Relaxed point defects in SrLa3MgAlO8 (Amm2)

Each is one defect in a periodic cell, named by the atoms that it adds and removes. Nearby atoms may have rearranged, and its site needn't be the most stable one. Unless it was free, the lattice is the bulk crystal's, which may come from another functional.

Al in place of one Mg atom (Al7La18Mg5O48Sr6, charge +1), relaxed in r2SCAN:
84
Lattice="-10.7913 0 0 -5.3956 8.122 -6.3004 -5.3956 -8.122 -6.3004" pbc="T T T"
Al -18.887 0.001 -10.905
Mg -13.491 0.002 -10.873
O -14.889 -1.398 -10.78
O -12.093 -1.398 -10.789
O -17.567 -1.333 -10.797
O -9.415 -1.333 -10.79
O -17.568 1.336 -10.798
O -9.414 1.336 -10.791
O -14.889 1.401 -10.779
O -12.093 1.401 -10.789
La -13.49 -2.696 -9.048
La -8.096 -2.709 -9.024
La -16.178 0.004 -9.048
La -10.801 0.004 -9.048
La -13.49 2.696 -9.048
La -8.096 2.709 -9.023
O -16.232 -2.652 -8.786
O -10.769 -2.649 -8.786
O -16.233 2.656 -8.785
O -10.768 2.657 -8.785
O -8.087 0.002 -8.69
O -13.48 -0.001 -8.592
O -13.496 -2.727 -6.705
O -8.101 -2.71 -6.688
O -13.495 2.727 -6.704
O -8.099 2.715 -6.687
O -16.161 -5.422 -6.612
O -10.804 -5.421 -6.61
O -16.187 0.001 -6.615
O -10.773 0.002 -6.615
O -16.161 5.424 -6.612
O -10.803 5.427 -6.612
La -13.495 -5.373 -6.259
Sr -10.788 -2.708 -6.294
Sr -5.401 -2.708 -6.294
Sr -10.786 2.711 -6.293
Sr -5.4 2.71 -6.293
La -13.494 5.378 -6.264
La -8.099 -5.408 -6.24
La -13.495 0.002 -6.231
La -8.1 0.001 -6.243
La -8.099 5.41 -6.239
Mg -13.491 -2.715 -4.556
Mg -8.095 -2.71 -4.555
Mg -13.491 2.719 -4.555
Mg -8.096 2.713 -4.553
Al -10.808 -5.433 -4.493
Al -5.383 -5.433 -4.493
O -12.118 -4.144 -4.476
O -9.486 -4.123 -4.453
O -6.705 -4.124 -4.463
O -4.073 -4.144 -4.467
O -12.106 -1.302 -4.479
O -9.469 -1.292 -4.468
O -6.722 -1.291 -4.479
O -4.085 -1.302 -4.468
Al -10.789 0.001 -4.489
Al -5.402 0.002 -4.49
O -12.106 1.305 -4.479
O -9.469 1.295 -4.467
O -6.722 1.294 -4.48
O -4.085 1.306 -4.467
O -12.118 4.148 -4.478
O -9.485 4.127 -4.453
O -6.706 4.127 -4.462
O -4.072 4.147 -4.468
Al -10.808 5.436 -4.493
Al -5.383 5.436 -4.495
La -10.793 -2.704 -2.776
La -5.4 -2.702 -2.777
La -10.793 2.708 -2.776
La -5.4 2.708 -2.776
La -8.094 0.002 -2.721
La -2.699 0.001 -2.735
O -10.791 0.001 -2.474
O -5.425 0.003 -2.474
O -8.082 -2.688 -2.304
O -2.686 -2.715 -2.292
O -8.082 2.69 -2.302
O -2.687 2.716 -2.292
O -2.704 0.003 -0.403
O -8.099 0.002 -0.258
Sr -5.374 0.003 -0.01
Sr -0.023 0.002 -0.011

One La vacancy (Al6La17Mg6O48Sr6, charge -3), loosely relaxed in r2SCAN:
83
Lattice="-10.7913 0 0 -5.3956 8.122 -6.3004 -5.3956 -8.122 -6.3004" pbc="T T T"
Sr -16.176 0.003 -12.572
Sr -10.792 0.001 -12.573
O -17.506 -1.421 -10.875
Mg -18.887 0.002 -10.892
O -17.505 1.424 -10.874
O -12.106 -1.413 -10.793
O -9.481 -1.41 -10.796
Mg -13.496 0.002 -10.805
O -12.106 1.416 -10.793
O -9.482 1.413 -10.793
O -14.881 -1.409 -10.719
O -14.88 1.414 -10.718
La -13.473 -2.731 -9.048
La -8.092 -2.631 -8.997
La -16.305 0.003 -8.999
La -10.765 -0.002 -9.007
La -8.086 2.635 -8.998
La -13.472 2.74 -9.048
O -16.295 -2.619 -8.75
O -10.811 -2.623 -8.753
O -7.987 0 -8.782
O -16.292 2.623 -8.75
O -10.809 2.625 -8.752
O -13.373 0.004 -8.615
O -8.13 -3.062 -6.719
O -13.519 -2.79 -6.703
O -13.518 2.793 -6.702
O -8.13 3.068 -6.718
O -16.142 -5.389 -6.616
O -10.727 -5.386 -6.614
O -15.964 0.001 -6.616
O -10.959 0.002 -6.613
O -16.143 5.392 -6.616
O -10.727 5.391 -6.614
La -13.503 -5.428 -6.252
La -8.115 -5.44 -6.263
Sr -10.756 -2.708 -6.295
Sr -5.427 -2.707 -6.296
La -13.479 0.001 -6.263
Sr -10.757 2.713 -6.294
Sr -5.426 2.71 -6.297
La -13.505 5.426 -6.252
La -8.113 5.447 -6.264
Mg -8.097 -2.659 -4.671
Al -10.765 0.002 -4.677
Al -5.415 0.002 -4.681
Mg -8.097 2.663 -4.67
Mg -13.492 -2.712 -4.556
Mg -13.492 2.716 -4.555
Al -10.798 -5.415 -4.463
Al -5.394 -5.415 -4.471
O -12.108 -4.116 -4.458
O -12.111 -1.298 -4.528
O -4.075 -1.298 -4.493
O -12.111 1.301 -4.527
O -4.074 1.301 -4.493
O -12.108 4.12 -4.457
Al -10.798 5.419 -4.464
Al -5.394 5.419 -4.471
O -9.487 -4.11 -4.382
O -6.707 -4.115 -4.448
O -4.083 -4.117 -4.402
O -9.537 -1.338 -4.392
O -6.65 -1.337 -4.439
O -9.537 1.342 -4.392
O -6.649 1.342 -4.44
O -9.486 4.115 -4.382
O -6.706 4.119 -4.447
O -4.084 4.12 -4.402
La -8.073 0.006 -2.907
La -10.825 -2.631 -2.781
La -5.402 -2.63 -2.783
La -10.82 2.633 -2.781
La -5.399 2.629 -2.782
La -2.695 0 -2.746
O -10.91 0.001 -2.403
O -5.362 0 -2.406
O -8.022 -2.712 -2.276
O -2.647 -2.59 -2.321
O -2.642 2.592 -2.321
O -8.019 2.723 -2.276
O -8.132 0.003 -0.456
O -2.735 0.003 -0.367

One La vacancy (Al6La17Mg6O48Sr6, charge -2, atomic moments summing to 0.9 μB), loosely relaxed in r2SCAN:
83
Lattice="-10.7913 0 0 -5.3956 8.122 -6.3004 -5.3956 -8.122 -6.3004" pbc="T T T"
Sr -16.178 0.003 -12.584
Sr -10.798 0 -12.577
Mg -18.891 0.002 -10.916
O -17.508 -1.404 -10.831
O -12.101 -1.408 -10.778
O -9.475 -1.405 -10.774
Mg -13.491 0.002 -10.817
O -17.508 1.407 -10.829
O -12.101 1.412 -10.778
O -9.475 1.408 -10.773
O -14.881 -1.406 -10.727
O -14.882 1.409 -10.727
La -13.471 -2.743 -9.053
La -13.473 2.746 -9.053
La -8.085 -2.687 -9.001
La -16.245 0.002 -9.013
La -10.781 0.002 -9.017
La -8.085 2.691 -9.001
O -16.264 -2.631 -8.756
O -10.799 -2.64 -8.756
O -16.265 2.635 -8.756
O -10.799 2.646 -8.756
O -8.009 0.002 -8.745
O -13.424 0.001 -8.614
O -8.126 -3.06 -6.726
O -13.512 -2.781 -6.7
O -13.511 2.786 -6.7
O -8.126 3.064 -6.725
O -16.133 -5.406 -6.605
O -10.766 -5.412 -6.597
O -15.965 0.002 -6.61
O -10.971 0.002 -6.618
O -16.135 5.408 -6.605
O -10.765 5.415 -6.598
La -8.103 -5.438 -6.256
Sr -10.763 -2.717 -6.3
Sr -5.423 -2.707 -6.299
La -13.483 0.003 -6.255
Sr -10.763 2.719 -6.298
Sr -5.422 2.711 -6.299
La -13.501 5.416 -6.25
La -8.102 5.443 -6.258
La -13.497 -5.413 -6.25
Mg -8.097 -2.655 -4.691
Al -10.76 0.002 -4.688
Al -5.417 0.002 -4.661
Mg -8.097 2.659 -4.69
Mg -13.49 -2.712 -4.557
Mg -13.49 2.715 -4.557
Al -10.796 -5.413 -4.463
Al -5.394 -5.412 -4.468
O -12.109 -4.119 -4.457
O -6.708 -4.112 -4.454
O -12.11 -1.296 -4.519
O -4.073 -1.297 -4.488
O -12.11 1.299 -4.518
O -4.073 1.301 -4.487
O -12.11 4.123 -4.458
O -6.708 4.116 -4.455
Al -10.797 5.417 -4.465
Al -5.394 5.416 -4.468
O -9.484 -4.111 -4.405
O -4.083 -4.115 -4.419
O -9.538 -1.337 -4.407
O -6.651 -1.339 -4.439
O -9.538 1.34 -4.406
O -6.651 1.343 -4.439
O -9.484 4.116 -4.405
O -4.083 4.118 -4.419
La -8.08 0.001 -2.912
La -10.812 -2.635 -2.781
La -5.408 -2.636 -2.787
La -10.811 2.64 -2.783
La -5.409 2.642 -2.785
La -2.684 0 -2.748
O -10.887 0.002 -2.4
O -5.373 0.003 -2.42
O -8.05 -2.71 -2.273
O -2.658 -2.615 -2.32
O -2.658 2.618 -2.32
O -8.05 2.712 -2.272
O -8.122 0.002 -0.443
O -2.728 0.003 -0.373

O in place of one Al atom (Al5La18Mg6O49Sr6, charge -5), loosely relaxed in r2SCAN:
84
Lattice="-10.7913 0 0 -5.3956 8.122 -6.3004 -5.3956 -8.122 -6.3004" pbc="T T T"
Sr -16.169 0 -12.555
Sr -10.794 -0.001 -12.461
O -14.875 -1.458 -10.892
O -17.492 -1.41 -10.779
Mg -18.861 -0.005 -10.779
Mg -13.509 -0.038 -10.766
O -17.479 1.406 -10.807
O -12.103 -1.416 -10.739
O -9.453 -1.439 -10.69
O -14.855 1.378 -10.73
O -9.453 1.401 -10.717
O -12.097 1.414 -10.634
La -13.526 -2.749 -8.993
La -8.036 -2.733 -8.992
La -16.175 -0.054 -8.954
La -10.789 0.006 -8.985
La -8.067 2.717 -8.993
La -13.439 2.73 -8.885
O -10.491 2.993 -8.786
O -10.891 -2.763 -8.73
O -16.214 -2.62 -8.739
O -16.179 2.562 -8.717
O -13.829 -0.432 -8.613
O -7.977 0.021 -8.579
O -12.187 1.298 -7.631
O -10.361 -0.422 -6.848
O -13.426 -2.82 -6.661
O -8.04 -2.844 -6.657
O -8.083 2.779 -6.659
O -16.22 -5.486 -6.561
O -10.746 -5.439 -6.634
O -13.781 3.156 -6.608
O -10.792 5.36 -6.57
O -16.17 5.461 -6.605
O -16.136 -0.023 -6.545
Sr -5.368 -2.729 -6.269
Sr -10.755 2.649 -6.271
Sr -5.415 2.73 -6.278
La -8.068 -5.467 -6.191
La -13.43 -5.445 -6.215
Sr -10.736 -2.731 -6.232
La -13.248 -0.058 -6.19
La -13.533 5.445 -6.235
La -8.069 5.415 -6.206
La -8.258 -0.06 -6.127
O -4.023 -4.143 -4.614
Mg -13.491 -2.752 -4.55
Al -5.363 -0.015 -4.581
Mg -13.544 2.758 -4.584
Al -5.348 -5.402 -4.473
Mg -8.022 -2.77 -4.487
O -6.672 -1.311 -4.495
O -6.665 1.299 -4.459
O -4.064 1.284 -4.476
O -12.188 1.392 -4.517
Mg -8.05 2.719 -4.532
O -6.709 4.122 -4.499
Al -10.795 5.393 -4.509
O -9.452 -4.151 -4.417
O -12.065 -4.144 -4.386
O -6.655 -4.13 -4.442
O -12.168 -1.378 -4.433
O -4.081 -1.333 -4.416
O -9.371 1.339 -4.402
O -12.124 4.13 -4.415
O -9.488 4.091 -4.406
Al -5.404 5.408 -4.37
Al -10.753 -5.439 -4.337
O -9.338 -1.397 -4.305
O -4.114 4.118 -4.304
La -10.786 -2.42 -2.866
La -10.816 2.397 -2.89
La -8.097 -0.006 -2.778
La -2.591 0.014 -2.795
La -5.36 -2.687 -2.71
La -5.383 2.638 -2.721
O -5.408 0.014 -2.415
O -7.895 -2.703 -2.261
O -2.758 -2.735 -2.251
O -7.974 2.675 -2.255
O -10.895 0.014 -2.207
O -2.731 2.673 -2.244
O -8.124 0.03 -0.37
O -2.691 0.031 -0.351

O in place of one Al atom (Al5La18Mg6O49Sr6, charge -4, atomic moments summing to 0.9 μB), relaxed in r2SCAN:
84
Lattice="-10.7913 0 0 -5.3956 8.122 -6.3004 -5.3956 -8.122 -6.3004" pbc="T T T"
Sr -16.166 0.004 -12.55
Sr -10.794 -0.001 -12.453
O -14.87 -1.475 -10.897
O -17.492 -1.42 -10.777
Mg -18.855 -0.006 -10.782
Mg -13.511 -0.038 -10.771
O -17.477 1.415 -10.802
O -12.106 -1.418 -10.743
O -9.45 -1.442 -10.698
O -14.848 1.395 -10.727
O -9.449 1.4 -10.715
O -12.099 1.416 -10.634
La -13.528 -2.747 -8.99
La -8.038 -2.731 -8.992
La -16.173 -0.059 -8.968
La -10.784 -0.003 -8.986
La -8.071 2.715 -8.993
La -13.438 2.721 -8.884
O -10.497 2.994 -8.784
O -10.89 -2.764 -8.726
O -16.209 -2.637 -8.744
O -16.175 2.581 -8.716
O -13.837 -0.429 -8.624
O -7.96 0.024 -8.591
O -12.191 1.28 -7.634
O -10.323 -0.419 -6.853
O -13.423 -2.795 -6.655
O -8.045 -2.832 -6.653
O -8.089 2.744 -6.654
O -16.229 -5.485 -6.566
O -10.744 -5.428 -6.639
O -13.766 3.164 -6.611
O -10.804 5.358 -6.58
O -16.174 5.454 -6.614
O -16.136 -0.026 -6.539
Sr -16.164 -2.744 -6.279
Sr -10.761 2.64 -6.271
Sr -5.412 2.739 -6.277
La -13.429 -5.452 -6.215
La -8.07 -5.467 -6.194
Sr -10.743 -2.726 -6.233
La -13.282 -0.063 -6.217
La -8.21 -0.053 -6.166
La -8.064 5.415 -6.209
La -13.531 5.45 -6.229
O -4.024 -4.142 -4.617
Al -5.363 -0.013 -4.574
Mg -13.543 2.76 -4.587
Al -5.346 -5.403 -4.465
Mg -13.488 -2.755 -4.549
Mg -8.023 -2.77 -4.504
O -6.675 -1.315 -4.491
O -6.667 1.3 -4.457
O -4.061 1.285 -4.48
O -12.182 1.376 -4.514
Mg -8.049 2.716 -4.537
O -6.713 4.123 -4.498
Al -10.797 5.382 -4.502
O -12.068 -4.137 -4.382
O -9.455 -4.133 -4.414
O -6.66 -4.133 -4.43
O -12.148 -1.365 -4.436
O -4.077 -1.334 -4.413
O -9.381 1.308 -4.407
O -12.124 4.12 -4.411
O -9.49 4.074 -4.41
Al -5.407 5.409 -4.358
Al -10.755 -5.43 -4.333
O -9.359 -1.362 -4.326
O -4.114 4.119 -4.306
La -10.818 2.426 -2.852
La -10.794 -2.463 -2.813
La -2.589 0.016 -2.771
La -5.358 -2.696 -2.708
La -8.086 0.004 -2.745
La -5.382 2.649 -2.719
O -5.413 0.014 -2.418
O -7.963 -2.653 -2.286
O -2.725 -2.719 -2.262
O -8.007 2.658 -2.266
O -2.701 2.657 -2.251
O -10.901 0.01 -2.198
O -8.114 0.035 -0.358
O -2.692 0.036 -0.348
